Relaxed structures from a DFT study of As on Al's site in AlAs (F-43m)

They can include metastable forms and reference structures, such as a clean host or a free molecule. Learned potentials proposed many of the starting structures, and made any amorphous part.

A periodic cell (Al127As129), relaxed in DD-r2SCAN (12.1% exact exchange):
256
Lattice="-11.3351 11.3351 11.3351 11.3351 -11.3351 11.3351 11.3351 11.3351 -11.3351" pbc="T T T"
Al 11.328 8.478 -8.477
Al 8.477 11.329 -8.477
As 7.084 7.084 -7.084
As 12.753 7.069 -7.068
As 9.917 9.917 -7.081
As 7.068 12.754 -7.068
Al 5.667 5.668 -5.667
Al 11.334 5.657 -5.657
Al 8.499 8.5 -5.664
Al 5.656 11.335 -5.657
As 7.086 4.252 -4.251
As 4.251 7.087 -4.251
As 12.752 4.244 -4.243
As 9.918 7.083 -4.249
As 7.083 9.918 -4.249
As 4.243 12.752 -4.243
Al 5.669 2.835 -2.835
Al 11.334 2.83 -2.829
Al 16.999 2.835 -2.835
Al 2.835 5.67 -2.835
Al 8.501 5.668 -2.833
Al 14.167 5.667 -2.833
Al 5.667 8.502 -2.833
Al 11.334 8.501 -2.834
Al 2.829 11.334 -2.829
Al 8.501 11.335 -2.834
Al 5.667 14.168 -2.833
Al 2.835 17 -2.835
As 1.5 1.501 -1.5
As 7.084 1.417 -1.417
As 12.752 1.415 -1.415
As 18.416 1.418 -1.418
As 4.266 4.266 -1.418
As 9.917 4.25 -1.416
As 15.584 4.252 -1.416
As 1.417 7.084 -1.417
As 7.091 7.091 -1.417
As 12.751 7.085 -1.417
As 4.25 9.918 -1.416
As 9.919 9.92 -1.418
As 1.414 12.753 -1.415
As 7.084 12.751 -1.417
As 4.251 15.584 -1.416
As 1.417 18.416 -1.418
As -0.001 0 0.001
Al 5.669 0 0
Al 11.334 0 0
Al 17 0 0
Al 8.501 2.834 0
Al 14.168 2.834 0
Al 2.857 2.858 0.007
Al -0.001 5.67 0
Al 5.678 5.678 0.001
Al 11.334 5.668 0
Al 2.833 8.501 0
Al 8.505 8.505 0.001
Al -0.001 11.335 0
Al 5.667 11.335 0
Al 2.833 14.169 0
Al -0.001 17 0
As 7.084 -1.417 1.418
As 12.752 -1.415 1.415
As 18.416 -1.418 1.418
As 4.253 1.418 1.418
As 9.917 1.415 1.415
As 15.585 1.417 1.418
As 1.417 4.254 1.418
As 7.085 4.252 1.417
As 12.752 4.25 1.416
As -1.418 7.084 1.418
As 4.251 7.086 1.417
As 9.918 7.085 1.417
As 1.414 9.917 1.415
As 7.084 9.919 1.417
As -1.416 12.753 1.415
As 4.25 12.752 1.416
As 1.417 15.586 1.418
As -1.419 18.416 1.418
As 1.5 -1.501 1.501
As -1.502 1.501 1.501
Al 5.67 -2.835 2.835
Al 11.334 -2.83 2.83
Al 16.999 -2.835 2.836
Al 8.501 0 2.834
Al 14.168 0 2.834
Al 5.67 2.835 2.836
Al 11.335 2.83 2.83
Al 16.999 2.835 2.836
Al -2.836 5.67 2.836
Al 2.835 5.671 2.836
Al 8.502 5.667 2.833
Al 14.167 5.668 2.833
Al 0 8.501 2.834
Al 5.667 8.502 2.833
Al 11.335 8.501 2.834
Al -2.83 11.334 2.83
Al 2.829 11.336 2.83
Al 8.501 11.335 2.834
Al -0.001 14.169 2.834
Al 5.667 14.168 2.833
Al -2.836 17 2.836
Al 2.835 17 2.835
Al 2.857 0.006 2.858
Al 0.006 2.858 2.858
As 12.752 -4.244 4.244
As 9.917 4.244 4.244
As 7.083 7.083 4.249
As 12.751 7.083 4.25
As 4.243 9.918 4.244
As -4.244 12.752 4.244
As 7.083 12.752 4.25
As 7.086 -4.252 4.252
As 4.266 -1.419 4.267
As 9.917 -1.416 4.25
As 15.584 -1.417 4.252
As 1.417 1.418 4.254
As 7.085 1.417 4.252
As 12.752 1.416 4.25
As -1.419 4.267 4.267
As 4.25 4.251 4.251
As 15.583 4.252 4.252
As -4.252 7.087 4.252
As 1.416 7.086 4.252
As -1.417 9.918 4.25
As 9.917 9.918 4.251
As 1.415 12.752 4.25
As -1.417 15.585 4.252
As 4.251 15.584 4.252
Al 5.667 -5.668 5.668
Al 11.334 -5.657 5.657
Al 2.835 -2.835 5.67
Al 8.502 -2.833 5.668
Al 14.167 -2.833 5.667
Al -0.001 0 5.67
Al 5.678 0 5.679
Al 11.335 0 5.668
Al -2.836 2.835 5.67
Al 2.835 2.835 5.671
Al 8.502 2.833 5.667
Al 14.167 2.833 5.668
Al -5.668 5.668 5.668
Al 0 5.678 5.679
Al 5.667 5.668 5.668
Al 11.335 5.657 5.657
Al -2.833 8.502 5.668
Al 2.832 8.502 5.667
Al 8.499 8.5 5.665
Al -5.657 11.335 5.657
Al -0.001 11.335 5.668
Al 5.656 11.336 5.657
Al -2.834 14.168 5.667
Al 2.832 14.168 5.668
As 7.084 -7.084 7.085
As 12.753 -7.069 7.069
As 4.251 -4.252 7.087
As 9.918 -4.249 7.084
As 1.417 -1.417 7.085
As 7.091 -1.417 7.092
As 12.751 -1.417 7.085
As -1.418 1.417 7.085
As 4.251 1.417 7.086
As 9.918 1.417 7.085
As 7.083 4.249 7.084
As 12.751 4.249 7.084
As -4.252 4.252 7.087
As 1.416 4.252 7.086
As -7.085 7.084 7.085
As -1.418 7.091 7.092
As 4.248 7.083 7.084
As 9.916 7.069 7.069
As -4.25 9.918 7.084
As 1.416 9.919 7.085
As 7.068 9.916 7.069
As -7.069 12.754 7.069
As -1.418 12.751 7.085
As 4.249 12.752 7.084
Al 11.328 -8.478 8.478
Al 8.499 -5.664 8.5
Al 5.667 -2.833 8.502
Al 11.334 -2.834 8.501
Al 2.833 0 8.501
Al 8.505 0.001 8.506
Al 0 2.834 8.501
Al 5.667 2.833 8.502
Al 11.335 2.834 8.501
Al -2.833 5.668 8.502
Al 2.832 5.667 8.503
Al 8.499 5.665 8.5
Al -5.665 8.5 8.5
Al 0 8.505 8.506
Al 5.664 8.5 8.5
Al 11.341 8.478 8.478
Al -8.478 11.329 8.478
Al -2.835 11.335 8.501
Al 2.833 11.335 8.501
Al 8.477 11.341 8.478
As 9.834 9.834 9.834
As 9.916 -7.081 9.917
As 7.083 -4.249 9.919
As 4.25 -1.416 9.918
As 9.919 -1.418 9.92
As 1.414 1.415 9.918
As 7.084 1.417 9.919
As 4.243 4.244 9.918
As -1.417 4.25 9.918
As 9.917 4.251 9.918
As -4.25 7.083 9.919
As 1.416 7.085 9.919
As 7.068 7.069 9.917
As -7.082 9.917 9.917
As -1.418 9.92 9.92
As 4.25 9.918 9.918
Al 8.477 -8.477 11.329
Al 5.656 -5.657 11.335
Al 2.829 -2.83 11.335
Al 8.501 -2.834 11.335
Al -0.001 0 11.335
Al 5.667 0 11.335
Al -2.83 2.83 11.335
Al 2.829 2.83 11.336
Al 8.501 2.834 11.335
Al -5.657 5.657 11.335
Al -0.001 5.668 11.335
Al 5.656 5.657 11.336
Al -8.478 8.478 11.329
Al -2.835 8.501 11.335
Al 2.833 8.501 11.335
Al 8.477 8.478 11.341
As 7.068 -7.069 12.754
As 4.243 -4.244 12.753
As 1.414 -1.415 12.753
As 7.084 -1.417 12.751
As -1.416 1.415 12.753
As 4.25 1.416 12.752
As -4.244 4.244 12.753
As 7.083 4.249 12.752
As 1.415 4.25 12.752
As -7.069 7.069 12.754
As -1.418 7.085 12.751
As 4.249 7.083 12.752
Al 5.667 -2.833 14.168
Al 2.833 0 14.169
Al -0.001 2.834 14.169
Al 5.667 2.833 14.168
Al -2.834 5.667 14.168
Al 2.832 5.668 14.168
As 4.251 -1.417 15.585
As 1.417 1.417 15.586
As -1.417 4.252 15.585
As 4.251 4.252 15.584
Al 2.835 -2.835 17
Al -0.001 0 17.001
Al -2.836 2.835 17
Al 2.835 2.835 17
As 1.417 -1.418 18.417
As -1.419 1.418 18.417

A periodic cell (Al127As129, charge +2), relaxed in r2SCAN:
256
Lattice="-11.3575 11.3575 11.3575 11.3575 -11.3575 11.3575 11.3575 11.3575 -11.3575" pbc="T T T"
As 9.935 12.774 -9.935
Al 11.36 8.527 -8.516
Al 8.514 11.357 -8.514
As 12.777 7.105 -7.095
As 9.937 9.94 -7.098
As 7.092 12.777 -7.092
Al 8.523 8.516 -5.684
Al 5.677 11.35 -5.677
Al 8.515 14.192 -5.673
Al 5.671 17.029 -5.671
As 12.777 4.263 -4.253
As 4.264 7.093 -4.264
As 9.937 7.092 -4.265
As 7.104 9.938 -4.262
As 7.095 15.614 -4.255
As 4.255 18.453 -4.255
As 4.247 12.783 -4.247
Al 2.855 5.658 -2.855
Al 5.699 8.502 -2.855
Al 2.869 11.296 -2.869
Al 11.36 2.842 -2.831
Al 17.041 2.842 -2.834
Al 8.523 5.674 -2.842
Al 14.199 5.684 -2.834
Al 11.358 8.515 -2.843
Al 8.526 11.355 -2.841
Al 5.686 14.192 -2.834
Al 2.833 17.045 -2.834
As 7.098 1.42 -1.418
As 12.779 1.422 -1.416
As 18.455 1.418 -1.419
As 4.262 4.254 -1.42
As 9.937 4.26 -1.418
As 15.622 4.266 -1.419
As 1.423 7.073 -1.423
As 7.103 7.096 -1.42
As 12.775 7.099 -1.419
As 4.284 9.935 -1.423
As 9.941 9.936 -1.422
As 1.434 12.792 -1.434
As 7.107 12.778 -1.42
As 4.247 15.606 -1.425
As 1.419 18.466 -1.42
Al 2.869 8.488 -0.062
Al -0.001 0 0
Al 5.678 0 0
Al 11.357 0 0
Al 17.036 0 0
Al 2.841 2.831 -0.003
Al 8.514 2.843 -0.001
Al 14.2 2.843 0.002
Al 19.873 2.831 0.004
Al -0.001 5.652 0
Al 5.676 5.681 -0.008
Al 11.357 5.679 0
Al 8.526 8.516 -0.003
Al 14.188 8.516 0.004
As 0 11.358 0
Al 5.705 11.358 0
Al 5.676 17.035 0.008
Al -0.001 17.064 0
Al 2.869 14.228 0.062
As 1.421 -1.416 1.422
As 7.098 -1.419 1.418
As 18.455 -1.418 1.42
As 4.259 1.418 1.42
As 9.935 1.422 1.416
As 15.616 1.42 1.418
As 1.42 4.25 1.421
As 7.091 4.266 1.42
As 12.776 4.259 1.418
As 18.452 4.254 1.42
As -1.424 7.073 1.424
As 4.247 7.11 1.425
As 9.939 7.099 1.42
As 15.61 7.095 1.42
As 1.434 9.923 1.435
As 7.107 9.938 1.421
As 12.773 9.936 1.423
As -1.435 12.792 1.435
As 4.284 12.781 1.424
As 1.423 15.643 1.424
As -1.421 18.466 1.421
Al 5.683 -2.834 2.842
Al 2.843 0.002 2.844
Al 8.516 0.004 2.831
Al 14.198 -0.003 2.831
Al -0.004 2.831 2.842
Al 5.673 2.842 2.834
Al 11.354 2.842 2.831
Al 17.03 2.834 2.842
Al 2.834 5.671 2.834
Al 8.515 5.684 2.834
Al 14.191 5.674 2.842
Al 5.686 8.524 2.834
Al 11.355 8.515 2.844
Al 8.526 11.361 2.842
Al -2.835 17.045 2.834
Al -2.856 5.658 2.856
Al -0.063 8.488 2.87
Al -2.87 11.296 2.87
Al 2.869 11.42 2.87
Al 0.061 14.228 2.87
Al 5.699 14.214 2.856
Al 2.855 17.058 2.856
As 9.937 -1.42 4.25
As 1.424 7.11 4.248
As 4.247 9.933 4.248
As -4.248 12.783 4.248
As -1.426 15.606 4.248
As 7.101 -4.256 4.262
As 4.265 -1.419 4.266
As 15.619 -1.42 4.254
As 1.419 1.418 4.26
As 7.095 1.42 4.254
As 12.777 1.42 4.25
As -1.421 4.254 4.263
As 4.255 4.262 4.256
As 9.937 4.263 4.254
As 15.613 4.256 4.262
As -4.265 7.093 4.265
As 7.095 7.102 4.256
As 12.776 7.092 4.266
As -1.424 9.935 4.285
As 9.939 9.938 4.26
As 1.423 12.781 4.285
As 7.103 12.778 4.263
As 4.264 15.623 4.265
As -4.257 18.453 4.256
Al 5.686 -5.671 5.687
Al 11.365 -5.677 5.681
Al 14.213 -2.855 5.658
Al 2.841 -2.834 5.684
Al 8.523 -2.834 5.671
Al 0 0 5.679
Al 5.68 0.008 5.681
Al 11.357 0 5.652
Al 2.833 2.842 5.674
Al 14.191 2.834 5.671
Al 8.501 2.856 5.658
Al -0.009 5.681 5.677
Al 5.671 5.686 5.672
Al 11.349 5.677 5.681
Al -2.856 8.502 5.7
Al 2.833 8.524 5.687
Al 8.515 8.524 5.674
Al 14.191 8.516 5.684
Al -5.678 11.35 5.677
Al -0.001 11.358 5.706
Al 5.676 11.366 5.677
Al -2.835 14.192 5.687
Al 2.855 14.214 5.7
Al -5.672 17.029 5.672
Al 0.007 17.035 5.677
As 7.101 -7.095 7.102
As 4.261 -4.256 7.102
As 9.932 -4.247 7.11
As 1.417 -1.419 7.099
As 7.109 -1.425 7.11
As 12.78 -1.423 7.073
As -1.418 1.42 7.099
As 4.253 1.42 7.096
As 9.934 1.424 7.073
As 12.782 4.248 7.11
As 1.419 4.266 7.092
As 7.092 4.265 7.093
As -1.421 7.096 7.104
As 4.255 7.102 7.096
As 9.937 7.104 7.096
As -4.263 9.938 7.105
As 1.419 9.938 7.108
As 7.091 9.938 7.092
As -7.093 12.777 7.092
As -1.421 12.778 7.108
As 4.262 12.778 7.104
As -4.257 15.614 7.096
Al 8.523 -5.687 8.524
Al 11.419 -2.869 8.488
Al 5.67 -2.834 8.524
Al 2.83 0.004 8.517
Al 8.487 0.062 8.488
Al -0.002 2.843 8.515
Al 5.657 2.856 8.502
Al 11.295 2.87 8.488
Al -2.842 5.674 8.524
Al 2.833 5.684 8.516
Al 8.501 5.7 8.502
Al -5.685 8.516 8.524
Al -0.004 8.517 8.527
Al 5.673 8.524 8.516
Al 11.353 8.527 8.517
Al -8.515 11.357 8.515
Al -2.842 11.355 8.527
Al 2.841 11.361 8.527
Al 8.514 11.359 8.515
Al -5.674 14.192 8.516
As 9.937 -7.107 9.938
As 7.109 -4.247 9.933
As 4.249 -1.42 9.938
As 9.923 -1.434 9.924
As 1.416 1.422 9.936
As 7.072 1.424 9.935
As -1.419 4.26 9.938
As 4.253 4.263 9.938
As 9.933 4.285 9.934
As -4.266 7.093 9.938
As 1.419 7.099 9.94
As 7.094 7.104 9.938
As -7.099 9.94 9.938
As -1.423 9.936 9.942
As 4.258 9.938 9.94
As 9.935 9.942 9.936
As -9.936 12.774 9.936
Al 8.487 2.87 11.296
Al 5.68 5.677 11.35
Al 5.68 -5.677 11.366
Al 8.487 -2.869 11.42
Al -0.001 0 11.358
Al 5.651 0 11.358
Al -2.831 2.842 11.361
Al 2.83 2.842 11.355
Al -0.001 5.679 11.358
Al -8.517 8.527 11.361
Al -2.844 8.515 11.359
Al 2.842 8.515 11.356
Al 8.515 8.527 11.355
As 7.072 -1.423 12.781
As -1.417 1.422 12.78
As 4.249 1.42 12.778
As 7.109 4.248 12.783
As -4.254 4.263 12.778
As 1.417 4.259 12.777
As -7.096 7.105 12.778
As -1.42 7.099 12.776
As 4.265 7.092 12.777
As 1.421 9.936 12.774
Al 5.657 -2.855 14.214
Al 2.83 -0.003 14.199
Al 0.001 2.843 14.201
Al 5.67 2.835 14.192
Al -2.835 5.684 14.2
Al 2.841 5.674 14.192
Al 0.003 8.516 14.189
Al 5.683 8.516 14.192
As 4.253 -1.42 15.62
As 1.417 1.42 15.617
As -1.42 4.266 15.623
As 4.261 4.256 15.614
As 1.419 7.096 15.611
Al -0.001 0 17.037
Al -2.835 2.842 17.042
Al 2.841 2.834 17.031
As 1.419 -1.418 18.456
As -1.42 1.418 18.456
As 1.419 4.254 18.453
Al 0.003 2.831 19.874

A periodic cell (Al127As129, charge +1, net moment 1 μB), relaxed in r2SCAN:
256
Lattice="-11.3575 11.3575 11.3575 11.3575 -11.3575 11.3575 11.3575 11.3575 -11.3575" pbc="T T T"
Al 11.324 8.491 -8.491
Al 8.49 11.324 -8.49
As 7.095 7.096 -7.096
As 12.781 7.096 -7.095
As 9.935 9.936 -7.084
As 7.095 12.781 -7.095
Al 5.675 5.675 -5.675
Al 11.353 5.674 -5.674
Al 8.509 8.509 -5.667
Al 5.674 11.354 -5.674
As 7.098 4.258 -4.258
As 12.777 4.259 -4.258
As 4.258 7.099 -4.258
As 9.937 7.097 -4.256
As 7.096 9.938 -4.256
As 4.258 12.777 -4.258
Al 5.684 2.838 -2.838
Al 11.356 2.839 -2.839
Al 17.024 2.848 -2.848
Al 2.837 5.685 -2.838
Al 8.517 5.677 -2.836
Al 14.193 5.681 -2.84
Al 5.676 8.518 -2.836
Al 11.355 8.517 -2.835
Al 2.839 11.357 -2.839
Al 8.517 11.356 -2.835
Al 5.68 14.194 -2.84
Al 2.847 17.025 -2.848
As 1.473 1.474 -1.474
As 7.102 1.42 -1.42
As 12.775 1.42 -1.42
As 18.442 1.422 -1.422
As 4.261 4.262 -1.424
As 9.938 4.259 -1.419
As 15.613 4.261 -1.419
As 1.419 7.103 -1.42
As 7.098 7.099 -1.42
As 12.776 7.099 -1.419
As 4.258 9.939 -1.419
As 9.937 9.938 -1.418
As 1.419 12.776 -1.42
As 7.098 12.777 -1.419
As 4.26 15.613 -1.419
As 1.421 18.442 -1.422
As -0.001 0 0.001
Al 5.693 0 0
Al 11.357 0 0
Al 17.021 0 0
Al 8.522 2.84 0.002
Al 14.192 2.84 -0.001
Al 2.866 2.867 0.033
Al -0.001 5.693 0
Al 5.683 5.683 0.004
Al 11.357 5.679 0
Al 2.84 8.522 0.002
Al 8.518 8.518 0.001
Al -0.001 11.358 0
Al 5.678 11.358 0
Al 2.84 14.193 -0.002
Al -0.001 17.022 0
As 7.102 -1.42 1.42
As 12.775 -1.42 1.42
As 18.442 -1.422 1.422
As 4.272 1.422 1.422
As 9.939 1.42 1.42
As 15.611 1.42 1.42
As 1.421 4.273 1.422
As 7.101 4.261 1.42
As 12.776 4.259 1.419
As -1.421 7.103 1.42
As 4.26 7.102 1.42
As 9.938 7.099 1.419
As 1.419 9.939 1.42
As 7.098 9.938 1.419
As -1.421 12.776 1.42
As 4.258 12.776 1.419
As 1.42 15.612 1.42
As -1.422 18.442 1.422
As 1.474 -1.474 1.474
As -1.475 1.474 1.474
Al 5.684 -2.838 2.838
Al 11.356 -2.839 2.839
Al 17.024 -2.848 2.848
Al 8.522 0.002 2.84
Al 14.192 -0.002 2.84
Al 5.69 2.848 2.848
Al 11.358 2.839 2.839
Al 17.03 2.838 2.838
Al -2.838 5.685 2.838
Al 2.847 5.691 2.848
Al 8.521 5.681 2.84
Al 14.197 5.677 2.837
Al 0.001 8.522 2.84
Al 5.68 8.521 2.84
Al 11.358 8.517 2.835
Al -2.84 11.357 2.839
Al 2.838 11.359 2.839
Al 8.516 11.359 2.835
Al -0.002 14.193 2.84
Al 5.676 14.198 2.836
Al -2.849 17.025 2.848
Al 2.837 17.03 2.838
Al 2.866 0.033 2.867
Al 0.032 2.867 2.867
As 7.098 -4.258 4.258
As 12.777 -4.259 4.259
As 4.262 -1.424 4.262
As 9.938 -1.419 4.259
As 15.613 -1.42 4.261
As 1.421 1.422 4.273
As 7.101 1.42 4.261
As 12.776 1.419 4.259
As -1.424 4.262 4.262
As 4.261 4.262 4.262
As 9.937 4.259 4.259
As 15.616 4.258 4.259
As -4.259 7.099 4.259
As 1.419 7.102 4.261
As 7.099 7.099 4.259
As 12.777 7.096 4.256
As -1.42 9.939 4.259
As 4.258 9.938 4.259
As 9.937 9.937 4.255
As -4.259 12.777 4.259
As 1.419 12.777 4.259
As 7.096 12.777 4.256
As -1.42 15.613 4.261
As 4.258 15.617 4.258
Al 5.675 -5.675 5.675
Al 11.353 -5.674 5.674
Al 2.837 -2.838 5.685
Al 8.517 -2.836 5.677
Al 14.193 -2.84 5.681
Al 0 0 5.694
Al 5.683 0.004 5.683
Al 11.357 0 5.679
Al -2.838 2.838 5.685
Al 2.848 2.848 5.691
Al 8.521 2.84 5.681
Al 14.197 2.836 5.677
Al -5.676 5.675 5.675
Al 0.003 5.683 5.684
Al 5.682 5.682 5.682
Al 11.361 5.674 5.674
Al -2.837 8.518 5.677
Al 2.839 8.521 5.681
Al 8.519 8.52 5.673
Al -5.675 11.354 5.674
Al -0.001 11.358 5.679
Al 5.673 11.361 5.674
Al -2.841 14.194 5.681
Al 2.836 14.198 5.677
As 7.095 -7.096 7.096
As 12.781 -7.095 7.096
As 4.258 -4.258 7.099
As 9.937 -4.256 7.097
As 1.42 -1.42 7.103
As 7.098 -1.42 7.099
As 12.776 -1.419 7.099
As -1.421 1.42 7.103
As 4.26 1.42 7.102
As 9.938 1.419 7.099
As -4.259 4.258 7.099
As 1.419 4.261 7.102
As 7.099 4.259 7.099
As 12.777 4.256 7.097
As -7.096 7.096 7.096
As -1.42 7.099 7.099
As 4.258 7.099 7.099
As 9.933 7.096 7.096
As -4.256 9.938 7.097
As 1.418 9.938 7.099
As 7.095 9.934 7.096
As -7.096 12.781 7.096
As -1.42 12.777 7.099
As 4.255 12.777 7.097
Al 11.324 -8.491 8.491
Al 8.509 -5.667 8.51
Al 5.676 -2.836 8.518
Al 11.355 -2.835 8.517
Al 2.84 0.002 8.522
Al 8.518 0.001 8.518
Al 0.001 2.84 8.523
Al 5.68 2.84 8.521
Al 11.359 2.835 8.517
Al -2.837 5.677 8.518
Al 2.839 5.681 8.521
Al 8.519 5.673 8.52
Al -5.668 8.51 8.51
Al 0 8.518 8.518
Al 5.672 8.52 8.52
Al 11.39 8.491 8.491
Al -8.491 11.325 8.491
Al -2.836 11.356 8.517
Al 2.835 11.359 8.517
Al 8.49 11.39 8.491
As 9.935 -7.085 9.936
As 7.096 -4.256 9.938
As 4.258 -1.419 9.939
As 9.937 -1.418 9.938
As 1.419 1.42 9.939
As 7.098 1.419 9.938
As -1.42 4.259 9.939
As 4.258 4.259 9.938
As 9.937 4.255 9.937
As -4.256 7.097 9.938
As 1.418 7.099 9.938
As 7.095 7.096 9.934
As -7.085 9.936 9.936
As -1.419 9.938 9.938
As 4.254 9.937 9.937
As 9.883 9.884 9.884
Al 8.49 -8.491 11.325
Al -8.491 8.491 11.325
Al 5.674 -5.674 11.354
Al 2.839 -2.839 11.357
Al 8.517 -2.835 11.356
Al -0.001 0 11.358
Al 5.678 0 11.358
Al -2.84 2.839 11.357
Al 2.839 2.839 11.359
Al 8.517 2.835 11.359
Al -5.675 5.674 11.354
Al 0 5.679 11.358
Al 5.674 5.674 11.362
Al -2.836 8.517 11.356
Al 2.835 8.517 11.359
Al 8.49 8.491 11.391
As 7.095 -7.096 12.781
As 4.258 -4.259 12.778
As 1.419 -1.42 12.776
As 7.098 -1.419 12.777
As -1.42 1.42 12.776
As 4.258 1.419 12.777
As -4.259 4.259 12.778
As 1.419 4.259 12.777
As 7.096 4.256 12.777
As -7.096 7.096 12.781
As -1.419 7.099 12.777
As 4.255 7.096 12.777
Al 5.68 -2.84 14.194
Al 2.84 -0.002 14.193
Al -0.002 2.84 14.193
Al 5.676 2.836 14.198
Al -2.84 5.681 14.194
Al 2.836 5.677 14.198
As 4.26 -1.42 15.614
As 1.42 1.42 15.612
As -1.42 4.261 15.613
As 4.258 4.258 15.617
Al 2.847 -2.848 17.025
Al -0.001 0 17.022
Al -2.849 2.848 17.025
Al 2.837 2.838 17.03
As 1.421 -1.422 18.442
As -1.423 1.422 18.442
